Relaxed structures from a DFT study of interstitial H in amorphous InGaZnO4 of low density (5.53 g/cm³)

They can include metastable forms and reference structures, such as a clean host or a free molecule. Learned potentials proposed many of the starting structures, and made any amorphous part.

A periodic cell (Ga24HIn24O96Zn24, charge +1), relaxed in r2SCAN:
169
Lattice="13.0894 0 0 0 13.0894 0 0 0 13.0894" pbc="T T T"
In 1.125 0.262 0.049
Ga 4.029 0.813 0.118
O 7.668 2.24 0.097
Ga 9.439 2.476 0.098
O 8.012 9.525 0.119
Zn 3.656 4.101 0.204
O 9.783 6.928 0.228
O 9.673 4.323 0.299
In 9.721 10.797 0.304
O 11.589 11.991 0.296
In 12.994 10.308 0.526
O 4.691 2.441 0.656
O 1.809 3.601 0.695
Zn 11.49 7.602 0.806
O 4.286 10.445 0.843
O 13.011 6.222 0.947
O 5.345 7.96 1.008
Zn 5.793 11.673 1.059
Ga 6.413 2.097 1.323
O 1.478 8.941 1.307
O 2.945 0.024 1.409
Zn 2.594 11.018 1.409
O 10.381 1.837 1.533
Zn 7.227 8.593 1.548
O 11.219 9.472 1.493
O 0.108 1.15 1.591
O 4.19 5.255 1.937
O 9.269 12.037 1.948
In 9.304 5.71 1.952
O 0.814 11.48 2.039
O 6.173 0.352 2.05
Ga 1.075 2.634 2.102
Ga 5.587 6.444 2.06
O 7.43 6.652 2.122
In 11.227 0.011 2.165
Zn 4.713 9.301 2.447
O 6.588 10.411 2.386
O 12.738 3.702 2.683
O 6.073 3.169 2.829
Ga 11.059 2.891 2.882
Zn 4.077 3.452 2.901
O 10.992 6.889 2.947
In 12.896 5.748 2.988
Ga 8.079 11.28 3.082
O 2.495 2.339 3.235
Zn 1.638 8.664 3.211
Zn 2.735 0.424 3.354
O 9.919 4.249 3.356
O 3.126 9.903 3.361
O 4.906 7.402 3.643
In 11.14 9.672 3.561
Zn 3.295 6.156 3.721
O 1.503 6.783 3.663
O 11.652 11.71 3.726
Ga 5.888 0.177 3.813
O 9.047 9.896 3.78
Ga 0.372 11.453 3.782
O 11.326 1.383 3.935
O 0.269 9.639 4.392
O 4.274 12.715 4.368
O 7.365 12.299 4.504
Ga 6.616 3.204 4.552
O 3.689 4.421 4.622
O 1.654 12.351 4.687
O 8.284 2.498 4.922
Ga 10.93 6.77 4.85
O 12.435 5.748 5.106
O 7.51 7.801 5.126
In 3.504 10.863 5.129
O 5.907 1.558 5.164
Ga 5.707 8.11 5.172
O 10.672 8.545 5.34
O 6.374 4.755 5.438
Ga 8.845 8.993 5.355
O 5.386 9.893 5.439
In 9.499 4.021 5.519
O 9.456 6.037 5.572
Ga 11.364 1.265 5.751
Zn 1.159 6.369 5.807
In 7.984 0.725 5.931
Zn 2.608 3.404 5.914
Ga 4.593 5.348 6.039
O 3.069 6.608 6.054
O 11.129 3.068 6.189
Zn 6.723 10.953 6.244
Ga 0.714 9.602 6.27
O 2.665 1.602 6.375
O 9.915 0.349 6.485
In 4.514 0.772 6.556
In 7.545 6.146 6.559
O 5.512 6.932 6.642
O 2.531 9.609 6.555
In 1.378 13.019 6.709
O 0.265 7.909 6.774
O 8.341 10.027 6.805
O 12.787 1.096 6.864
O 1.285 4.541 6.944
O 3.433 12.106 6.937
O 13.046 11.144 6.972
O 6.506 12.717 7.071
In 12.454 4.043 7.34
O 4.146 4.163 7.354
Zn 3.732 7.654 7.532
O 8.613 4.396 7.558
H 8.936 11.075 7.807
Ga 12.142 7.58 8.04
O 11.561 5.835 8.058
O 8.285 7.098 8.219
Zn 9.675 0.526 8.432
Zn 8.865 8.867 8.356
O 4.705 9.1 8.449
In 3.366 10.67 8.403
In 11.563 11.162 8.421
Zn 2.542 4.71 8.469
O 10.933 8.958 8.495
O 4.972 1.359 8.647
O 8.016 1.459 8.564
O 9.367 11.463 8.63
Ga 6.535 0.379 8.815
O 1.408 0.132 8.894
In 9.656 5.76 8.907
Zn 12.849 1.198 8.972
Zn 4.861 3.4 9.006
Zn 8.016 3.348 9.119
O 12.215 3.01 9.181
O 2.815 6.574 9.183
O 11.27 0.074 9.269
O 1.706 10.015 9.395
O 3.009 3.233 9.663
O 13.056 7.537 9.707
O 6.413 4.099 9.844
In 3.001 1.181 9.857
Zn 1.845 8.214 9.851
Ga 5.782 8.73 9.889
O 7.632 9.132 9.967
O 3.625 12.119 10.014
O 6.595 12.111 10.007
O 9.572 4.194 10.357
O 5.343 7.032 10.413
O 12.221 10.85 10.372
In 8.358 11.055 10.534
In 1.113 11.685 10.508
Zn 13.033 5.872 10.593
Ga 11.205 3.269 10.691
O 10.202 6.891 10.681
In 11.572 8.814 10.677
Ga 6.181 5.477 11.033
Ga 3.475 6.363 10.969
Ga 5.071 11.724 11.072
O 5.287 9.912 11.231
O 0.1 0.412 11.28
O 9.883 9.693 11.439
In 11.191 12.963 11.46
O 12.092 4.607 11.615
O 10.518 1.928 11.726
O 1.616 5.8 11.683
O 7.764 6.093 11.719
O 2.943 8.051 11.684
In 8.554 8.069 11.795
O 2.755 1.052 11.922
O 4.509 5.119 11.886
Ga 9.607 5.483 11.948
O 9.245 12.295 11.858
O 12.656 8.516 12.421
O 1.446 11.314 12.534
O 5.333 12.737 12.565
Zn 4.367 8.979 12.677
Zn 0.445 4.573 12.931
In 1.351 7.469 13.006

A periodic cell (Ga24HIn24O96Zn24, charge +1), relaxed in HSE06:
169
Lattice="13.0894 0 0 0 13.0894 0 0 0 13.0894" pbc="T T T"
In 1.124 0.263 0.033
Ga 4.02 0.81 0.098
O 7.672 2.229 0.128
Ga 9.435 2.474 0.101
O 8.048 9.498 0.128
Zn 3.679 4.101 0.213
O 9.779 6.912 0.219
O 9.653 4.32 0.282
In 9.716 10.799 0.296
O 11.572 11.984 0.294
In 12.977 10.313 0.541
O 4.698 2.428 0.628
O 1.821 3.601 0.689
Zn 11.474 7.597 0.835
O 4.277 10.448 0.851
O 13.031 6.233 0.955
O 5.346 7.965 1.033
Zn 5.774 11.681 1.057
Ga 6.398 2.086 1.327
O 1.46 8.955 1.307
O 2.938 0.024 1.388
Zn 2.575 11.019 1.384
O 10.401 1.838 1.52
Zn 7.228 8.584 1.546
O 11.218 9.477 1.519
O 0.114 1.154 1.564
In 9.296 5.683 1.937
O 9.275 12.03 1.94
O 4.208 5.251 1.95
O 0.803 11.482 2.043
O 6.161 0.345 2.054
Ga 1.078 2.634 2.085
Ga 5.591 6.448 2.079
O 7.433 6.629 2.116
In 11.226 0.017 2.151
O 6.592 10.411 2.373
Zn 4.709 9.315 2.451
O 12.744 3.707 2.667
O 6.053 3.131 2.85
Ga 11.069 2.893 2.871
Zn 4.066 3.462 2.93
O 10.98 6.821 2.904
In 12.914 5.745 2.983
Ga 8.07 11.291 3.065
O 2.489 2.333 3.218
Zn 1.622 8.679 3.213
Zn 2.732 0.421 3.342
O 9.896 4.215 3.341
O 3.126 9.897 3.378
In 11.122 9.731 3.57
Zn 3.3 6.163 3.739
O 1.51 6.79 3.657
O 4.917 7.392 3.662
O 11.658 11.741 3.719
Ga 5.873 0.179 3.813
O 9.041 9.935 3.798
Ga 0.374 11.466 3.784
O 11.331 1.39 3.925
O 0.25 9.661 4.395
O 4.266 12.705 4.357
O 7.359 12.31 4.483
Ga 6.605 3.195 4.566
O 3.675 4.426 4.644
O 1.646 12.361 4.696
Ga 10.915 6.757 4.801
O 8.267 2.504 4.954
O 12.439 5.781 5.077
O 7.508 7.8 5.128
In 3.505 10.864 5.131
O 5.899 1.544 5.171
Ga 5.706 8.106 5.189
O 10.657 8.531 5.279
Ga 8.839 8.991 5.342
In 9.513 4.005 5.511
O 6.367 4.742 5.454
O 9.451 6.013 5.534
O 5.382 9.887 5.454
Ga 11.381 1.279 5.739
Zn 1.159 6.387 5.816
In 7.994 0.705 5.896
Zn 2.605 3.414 5.961
Ga 4.592 5.347 6.05
O 3.078 6.615 6.078
O 11.167 3.089 6.16
Ga 0.697 9.62 6.268
Zn 6.722 10.944 6.261
O 2.679 1.599 6.384
O 9.916 0.387 6.471
In 7.56 6.134 6.541
In 4.521 0.771 6.566
O 5.529 6.92 6.65
O 2.505 9.66 6.551
In 1.391 13.028 6.71
O 0.26 7.928 6.783
O 8.345 10.013 6.799
O 12.791 1.081 6.857
O 3.449 12.113 6.934
O 1.266 4.546 6.976
O 13.022 11.145 6.984
O 6.546 12.723 7.067
In 12.445 4.043 7.369
O 4.138 4.177 7.37
O 8.637 4.398 7.554
Zn 3.77 7.605 7.588
H 8.944 11.052 7.796
O 11.569 5.838 8.071
Ga 12.149 7.581 8.05
O 8.307 7.084 8.188
Zn 9.681 0.52 8.413
Zn 8.864 8.856 8.356
In 3.361 10.676 8.392
In 11.559 11.145 8.429
Zn 2.543 4.703 8.493
O 10.935 8.947 8.498
O 4.699 9.11 8.462
O 4.993 1.352 8.632
O 8.035 1.461 8.616
O 9.376 11.445 8.61
Ga 6.558 0.383 8.812
O 1.408 0.121 8.898
In 9.663 5.761 8.903
Zn 12.832 1.174 8.958
Zn 4.863 3.383 9.008
Zn 8.018 3.357 9.118
O 12.186 2.989 9.175
O 2.817 6.577 9.209
O 11.26 0.047 9.279
O 1.739 10.031 9.425
O 3.013 3.198 9.657
O 13.053 7.547 9.719
In 3.004 1.159 9.85
O 6.41 4.117 9.835
Zn 1.841 8.227 9.881
Ga 5.782 8.745 9.897
O 7.634 9.133 9.966
O 3.669 12.131 9.979
O 6.624 12.114 10.002
O 9.581 4.209 10.356
O 5.338 7.05 10.419
O 12.228 10.819 10.356
In 8.376 11.051 10.511
In 1.084 11.678 10.511
Zn 13.031 5.883 10.608
Ga 11.203 3.273 10.697
O 10.197 6.891 10.676
In 11.566 8.809 10.683
Ga 6.174 5.491 11.02
Ga 3.472 6.381 10.992
Ga 5.094 11.733 11.053
O 5.3 9.925 11.237
O 0.081 0.39 11.282
O 9.881 9.69 11.427
In 11.176 12.978 11.467
O 12.119 4.586 11.606
O 10.508 1.931 11.724
O 1.611 5.833 11.693
O 7.755 6.111 11.704
O 2.94 8.059 11.71
In 8.57 8.069 11.793
O 9.252 12.275 11.845
O 2.744 1.031 11.905
O 4.511 5.134 11.883
Ga 9.581 5.485 11.94
O 12.635 8.527 12.434
O 1.415 11.318 12.534
O 5.323 12.736 12.552
Zn 4.381 8.989 12.683
Zn 0.463 4.59 12.935
In 1.331 7.495 13.009

A periodic cell (Ga24HIn24O96Zn24, charge -1), relaxed in r2SCAN:
169
Lattice="13.0894 0 0 0 13.0894 0 0 0 13.0894" pbc="T T T"
Ga 3.979 0.804 0.112
O 7.655 2.207 0.168
Zn 3.603 4.109 0.169
O 9.852 6.921 0.232
O 8.062 9.482 0.155
Ga 9.404 2.545 0.337
In 9.756 10.781 0.315
O 11.616 12.042 0.325
O 9.562 4.377 0.45
In 13.012 10.304 0.493
O 1.734 3.646 0.624
O 4.645 2.431 0.665
Zn 11.528 7.631 0.779
O 4.293 10.44 0.829
O 13.013 6.257 0.95
O 5.361 7.963 1.002
Zn 5.782 11.689 1.085
O 1.523 8.915 1.222
O 2.908 0.006 1.399
Ga 6.365 2.075 1.352
Zn 2.604 11.018 1.404
O 0.071 1.169 1.51
O 11.264 9.481 1.478
Zn 7.247 8.599 1.581
O 10.243 1.814 1.804
O 4.201 5.24 1.92
Ga 1.065 2.635 2.033
In 9.323 5.763 2.021
Ga 5.586 6.442 2.049
O 0.82 11.444 2.036
O 9.303 12.007 1.979
O 6.144 0.338 2.092
O 7.43 6.663 2.144
In 11.24 0.007 2.225
Zn 4.727 9.302 2.434
O 6.592 10.428 2.404
O 12.748 3.711 2.65
O 6.062 3.137 2.865
Zn 4.075 3.443 2.888
Ga 11.101 2.894 3.017
In 12.906 5.757 2.973
O 11.009 6.933 2.97
Zn 1.672 8.638 3.121
Ga 8.111 11.256 3.113
O 2.484 2.324 3.162
Zn 2.75 0.415 3.358
O 3.14 9.907 3.353
O 9.997 4.29 3.451
In 11.17 9.612 3.55
O 1.528 6.772 3.622
O 4.897 7.405 3.623
O 9.059 9.802 3.706
O 11.676 11.658 3.739
Zn 3.312 6.138 3.756
Ga 0.399 11.406 3.791
Ga 5.946 0.155 3.872
O 11.535 1.397 4.037
O 0.327 9.574 4.35
O 4.303 12.701 4.38
O 7.441 12.306 4.539
Ga 6.633 3.174 4.584
O 3.7 4.374 4.619
O 1.665 12.353 4.673
Ga 10.952 6.734 4.88
O 8.307 2.484 4.967
O 12.47 5.731 5.071
O 7.498 7.765 5.058
Ga 5.714 8.112 5.145
In 3.544 10.841 5.136
O 5.936 1.535 5.215
O 10.707 8.522 5.338
Ga 8.861 8.927 5.311
O 6.384 4.75 5.43
O 5.435 9.9 5.414
O 9.41 6.06 5.504
In 9.483 4.042 5.586
Zn 1.182 6.317 5.792
Ga 11.428 1.327 5.857
Zn 2.634 3.36 5.934
Ga 4.611 5.319 6.036
O 3.096 6.574 5.992
In 8.027 0.741 6.077
Ga 0.829 9.517 6.223
O 11.094 3.101 6.317
Zn 6.813 10.92 6.263
O 2.693 1.547 6.353
O 9.994 0.38 6.523
O 2.652 9.48 6.548
In 4.528 0.702 6.575
In 7.54 6.175 6.566
O 5.508 6.935 6.618
O 8.402 9.985 6.717
In 1.352 12.993 6.724
O 0.337 7.857 6.794
O 12.92 1.337 6.939
O 1.326 4.534 6.915
O 0.103 11.065 6.875
O 3.401 12.047 6.947
O 6.461 12.657 7.078
In 12.509 4.021 7.406
O 4.173 4.133 7.352
Zn 3.733 7.702 7.45
O 8.55 4.433 7.553
O 11.41 5.839 7.814
Ga 12.132 7.502 7.988
O 8.304 7.158 8.196
Zn 8.835 8.98 8.308
In 11.517 10.985 8.265
H 11.845 12.743 8.3
O 8.004 1.426 8.413
O 10.936 8.888 8.425
O 4.793 9.086 8.429
In 3.428 10.631 8.442
Zn 9.803 0.441 8.502
Zn 2.558 4.655 8.473
O 4.992 1.321 8.655
Ga 6.564 0.331 8.815
O 9.535 11.61 8.82
O 1.419 0.085 8.914
In 9.623 5.775 8.926
Zn 12.767 1.044 9.034
Zn 4.901 3.362 9.007
Zn 8.056 3.293 9.1
O 2.862 6.534 9.134
O 1.797 9.908 9.426
O 12.625 3.666 9.466
O 10.966 1.452 9.67
O 3.05 3.181 9.655
O 13.003 7.316 9.666
In 3.025 1.127 9.845
Zn 1.739 8.068 9.753
O 6.446 4.059 9.851
Ga 5.839 8.714 9.893
O 7.674 9.141 9.993
O 3.708 12.11 9.996
O 6.669 12.127 10.068
O 12.234 10.699 10.219
O 9.561 4.135 10.3
Zn 13.062 5.43 10.366
O 5.398 7.005 10.407
In 1.014 11.581 10.437
In 8.497 11.069 10.504
Ga 11.143 3.139 10.636
In 11.569 8.711 10.627
O 10.208 6.9 10.661
Ga 3.53 6.342 10.915
Ga 6.254 5.451 11.042
Ga 5.134 11.71 11.082
O 13.077 0.328 11.189
O 5.281 9.889 11.224
O 9.935 9.666 11.484
In 11.058 0.126 11.611
O 1.543 5.732 11.595
O 7.846 6.046 11.71
O 2.973 7.974 11.675
O 11.777 4.696 11.754
In 8.59 8.024 11.807
O 2.7 1.043 11.913
O 4.529 5.091 11.86
O 9.234 12.317 11.949
Ga 9.874 5.434 12.003
O 10.657 2.108 12.147
O 12.674 8.534 12.379
O 1.428 11.318 12.474
O 5.308 12.745 12.58
Zn 4.354 8.957 12.667
Zn 0.288 4.61 12.912
In 1.329 7.428 12.901
In 1.062 0.232 13.073

A periodic cell (Ga24HIn24O96Zn24, charge -1), relaxed in HSE06:
169
Lattice="13.0894 0 0 0 13.0894 0 0 0 13.0894" pbc="T T T"
Ga 3.974 0.799 0.097
O 7.653 2.18 0.2
Zn 3.625 4.111 0.174
O 9.858 6.902 0.22
O 8.103 9.453 0.167
Ga 9.393 2.541 0.337
In 9.754 10.782 0.312
O 11.601 12.033 0.334
O 9.523 4.37 0.433
In 12.996 10.305 0.513
O 4.651 2.42 0.642
O 1.743 3.649 0.614
Zn 11.517 7.624 0.813
O 4.287 10.438 0.838
O 13.032 6.272 0.964
O 5.369 7.966 1.024
Zn 5.764 11.696 1.093
O 1.503 8.926 1.225
Ga 6.349 2.064 1.363
Zn 2.586 11.011 1.374
O 2.908 13.088 1.381
O 0.084 1.17 1.483
O 11.264 9.481 1.512
Zn 7.25 8.591 1.58
O 10.276 1.814 1.78
O 4.22 5.233 1.927
Ga 1.072 2.635 2.013
In 9.312 5.731 2.006
O 0.815 11.444 2.04
O 9.311 12 1.977
O 6.129 0.333 2.106
Ga 5.592 6.443 2.062
O 7.434 6.64 2.139
In 11.241 0.01 2.217
Zn 4.724 9.31 2.439
O 6.601 10.429 2.396
O 12.758 3.71 2.642
O 6.045 3.108 2.886
Zn 4.066 3.455 2.917
O 10.995 6.856 2.929
Ga 11.113 2.892 3.006
In 12.922 5.747 2.971
O 2.485 2.315 3.141
Zn 1.658 8.647 3.124
Ga 8.103 11.274 3.106
Zn 2.753 0.408 3.347
O 9.973 4.251 3.439
O 3.143 9.892 3.375
O 1.531 6.773 3.62
O 4.909 7.391 3.635
In 11.153 9.675 3.565
O 9.057 9.843 3.73
O 11.691 11.688 3.741
Zn 3.314 6.147 3.779
Ga 0.411 11.414 3.794
Ga 5.938 0.159 3.884
O 11.532 1.399 4.029
O 0.321 9.593 4.358
O 4.302 12.688 4.382
O 7.441 12.323 4.532
Ga 6.619 3.166 4.601
O 3.685 4.378 4.643
O 1.668 12.354 4.681
Ga 10.932 6.715 4.83
O 8.285 2.488 4.999
O 12.468 5.752 5.052
O 7.508 7.756 5.054
Ga 5.727 8.102 5.147
In 3.556 10.832 5.142
O 5.923 1.527 5.227
O 10.696 8.503 5.28
Ga 8.859 8.925 5.302
O 6.37 4.738 5.448
O 5.44 9.888 5.417
O 9.409 6.028 5.481
In 9.498 4.018 5.583
Ga 11.445 1.332 5.848
Zn 1.18 6.33 5.8
Zn 2.631 3.361 5.981
O 3.102 6.583 6.002
In 8.03 0.734 6.074
Ga 4.606 5.322 6.051
Ga 0.832 9.526 6.223
O 11.14 3.118 6.288
Zn 6.814 10.913 6.271
O 2.704 1.538 6.374
O 9.992 0.418 6.515
In 7.551 6.159 6.547
In 4.53 0.692 6.584
O 5.521 6.93 6.615
O 2.65 9.496 6.555
O 8.396 9.964 6.715
In 1.366 12.982 6.725
O 0.334 7.873 6.799
O 12.924 1.29 6.932
O 1.311 4.545 6.938
O 0.103 11.059 6.889
O 3.412 12.04 6.946
O 6.479 12.658 7.075
O 4.159 4.149 7.37
In 12.488 4.075 7.414
O 8.569 4.431 7.543
Zn 3.753 7.711 7.455
O 11.391 5.87 7.805
Ga 12.118 7.525 7.979
O 8.297 7.137 8.178
Zn 8.827 8.956 8.304
In 11.513 10.979 8.263
H 11.817 12.732 8.265
O 8.008 1.428 8.417
O 10.921 8.896 8.41
O 4.798 9.106 8.439
In 3.433 10.642 8.449
Zn 9.811 0.453 8.498
Zn 2.554 4.657 8.498
O 5.006 1.313 8.643
Ga 6.577 0.331 8.81
O 9.545 11.618 8.816
O 1.426 0.054 8.927
In 9.618 5.778 8.921
Zn 12.764 0.999 9.015
Zn 4.894 3.345 9.01
Zn 8.049 3.303 9.09
O 2.863 6.544 9.157
O 12.59 3.726 9.458
O 1.842 9.916 9.469
O 3.045 3.146 9.646
O 10.987 1.458 9.671
O 12.985 7.344 9.658
In 3.026 1.105 9.839
O 6.438 4.07 9.843
Zn 1.726 8.069 9.755
Ga 5.848 8.729 9.898
O 7.682 9.146 9.992
O 3.764 12.125 9.969
O 6.702 12.139 10.072
O 12.249 10.658 10.184
O 9.56 4.149 10.288
Zn 13.018 5.465 10.385
O 5.401 7.025 10.414
In 0.991 11.56 10.445
In 8.52 11.068 10.487
Ga 11.135 3.149 10.624
O 10.21 6.901 10.649
In 11.561 8.708 10.633
Ga 3.546 6.375 10.924
Ga 6.254 5.462 11.029
Ga 5.166 11.719 11.073
O 13.059 0.293 11.195
O 5.3 9.901 11.231
O 9.935 9.666 11.477
In 11.051 0.146 11.631
O 1.503 5.771 11.598
O 7.843 6.062 11.693
O 2.978 7.972 11.715
O 11.759 4.69 11.768
O 4.529 5.105 11.849
In 8.611 8.019 11.808
O 2.695 1.018 11.899
O 9.253 12.299 11.937
Ga 9.873 5.43 11.997
O 10.625 2.114 12.127
O 12.653 8.549 12.392
O 1.399 11.314 12.478
O 5.304 12.741 12.577
Zn 4.376 8.963 12.672
Zn 0.302 4.637 12.913
In 1.309 7.454 12.901
In 1.066 0.228 13.059

A periodic cell (Ga24HIn24O96Zn24, charge -1), relaxed in r2SCAN:
169
Lattice="13.0894 0 0 0 13.0894 0 0 0 13.0894" pbc="T T T"
In 1.118 0.275 0.042
Ga 4.023 0.807 0.127
O 7.621 2.237 0.087
Ga 9.39 2.477 0.088
O 8.01 9.503 0.133
Zn 3.647 4.107 0.2
O 9.786 6.922 0.213
O 9.607 4.323 0.278
In 9.724 10.776 0.306
O 11.595 12.007 0.3
In 13.001 10.322 0.534
O 4.671 2.443 0.666
O 1.799 3.597 0.68
Zn 11.497 7.595 0.755
O 4.264 10.462 0.848
O 13.025 6.239 0.94
O 5.338 7.975 1.019
Zn 5.782 11.682 1.069
Ga 6.39 2.112 1.339
O 1.475 8.941 1.306
O 2.941 0.032 1.425
O 11.226 9.456 1.436
O 10.369 1.858 1.493
Zn 2.588 11.031 1.473
O 0.107 1.156 1.581
Zn 7.243 8.586 1.573
O 4.183 5.247 1.915
In 9.295 5.711 1.934
O 9.233 12.05 1.918
O 6.154 0.369 2.054
Ga 1.07 2.635 2.096
Ga 5.567 6.445 2.054
O 7.413 6.633 2.088
O 0.81 11.461 2.095
In 11.18 0.028 2.162
O 6.557 10.425 2.39
Zn 4.716 9.314 2.453
O 12.727 3.714 2.641
O 6.078 3.192 2.842
Ga 11.039 2.897 2.871
Zn 4.074 3.469 2.911
O 10.99 6.907 2.91
In 12.911 5.762 2.968
Ga 8.085 11.255 3.063
O 2.493 2.342 3.225
Zn 1.615 8.698 3.222
O 9.905 4.259 3.332
Zn 2.745 0.425 3.386
O 3.135 9.899 3.377
In 11.139 9.602 3.502
O 1.515 6.806 3.633
O 4.893 7.392 3.638
O 9.012 9.764 3.59
O 11.594 11.63 3.621
Ga 5.916 0.184 3.823
Zn 3.292 6.181 3.785
Ga 0.317 11.503 3.844
O 11.247 1.392 3.897
O 0.278 9.671 4.447
O 4.305 12.7 4.371
O 7.41 12.311 4.477
Ga 6.62 3.215 4.574
O 3.712 4.425 4.634
O 1.7 12.322 4.705
Ga 10.936 6.753 4.818
O 8.282 2.514 4.948
O 12.46 5.781 5.045
O 7.488 7.704 4.978
O 5.909 1.565 5.155
Ga 5.716 8.114 5.153
Ga 8.806 8.92 5.216
In 3.484 10.867 5.152
O 10.652 8.528 5.274
O 5.379 9.892 5.425
In 9.562 3.988 5.537
O 6.389 4.764 5.47
O 9.468 6.003 5.523
H 12.516 12.958 5.492
Ga 11.555 1.161 5.759
Zn 1.15 6.325 5.827
In 8.065 0.711 5.926
Zn 2.629 3.416 5.946
O 3.085 6.604 6.031
O 11.22 3.033 6.07
Ga 4.624 5.36 6.058
Zn 6.748 10.964 6.218
O 2.685 1.59 6.308
Ga 0.731 9.593 6.322
O 9.981 0.385 6.508
In 4.519 0.737 6.536
In 7.59 6.188 6.553
O 5.534 6.961 6.649
O 2.564 9.56 6.594
O 8.311 9.982 6.584
In 1.261 0.034 6.71
O 0.31 7.878 6.79
O 1.3 4.549 6.949
O 3.403 12.108 6.943
O 6.514 12.729 7.037
O 0.029 11.117 7.107
O 12.948 1.559 7.164
In 12.558 3.743 7.425
O 4.165 4.169 7.361
Zn 3.714 7.742 7.459
O 8.628 4.438 7.566
O 11.654 5.707 8.079
O 8.492 7.267 8.065
Ga 12.203 7.469 8.054
Zn 8.927 9.15 8.238
Zn 9.625 0.257 8.422
In 3.37 10.698 8.424
Zn 2.557 4.708 8.475
O 11.048 8.884 8.498
O 4.71 9.117 8.461
In 11.529 11.104 8.457
O 4.989 1.347 8.629
O 8.057 1.418 8.579
O 9.427 11.264 8.699
Ga 6.557 0.364 8.794
O 1.446 0.071 8.926
In 9.706 5.824 8.862
Zn 4.889 3.379 8.995
Zn 8.076 3.326 9.107
Zn 12.899 1.198 9.21
O 2.841 6.558 9.18
O 11.287 0.068 9.288
O 12.382 3.083 9.425
O 1.77 9.982 9.463
O 3.033 3.204 9.646
O 0.006 7.459 9.732
O 6.446 4.081 9.824
Zn 1.853 8.169 9.84
In 3.036 1.149 9.85
Ga 5.796 8.731 9.891
O 7.634 9.11 9.98
O 3.688 12.128 10.023
O 6.631 12.111 10.007
O 9.58 4.218 10.32
O 5.359 7.02 10.402
O 12.236 10.825 10.416
In 8.419 11.04 10.508
In 1.096 11.657 10.511
Zn 13.041 5.761 10.566
O 10.213 6.895 10.671
In 11.585 8.774 10.66
Ga 11.178 3.295 10.762
Ga 6.202 5.461 11.012
Ga 3.496 6.346 10.961
Ga 5.126 11.721 11.077
O 5.286 9.906 11.242
O 0.078 0.432 11.273
O 9.916 9.663 11.48
In 11.159 12.947 11.457
O 10.466 1.921 11.725
O 11.991 4.674 11.722
O 1.621 5.765 11.678
O 7.776 6.091 11.694
O 2.969 8.017 11.704
In 8.543 8.075 11.769
O 2.756 1.052 11.923
O 4.529 5.094 11.868
Ga 9.637 5.493 11.93
O 9.227 12.28 11.9
O 12.686 8.52 12.405
O 1.441 11.34 12.545
O 5.34 12.745 12.574
Zn 4.363 8.992 12.689
Zn 0.419 4.584 12.955
In 1.359 7.469 12.99
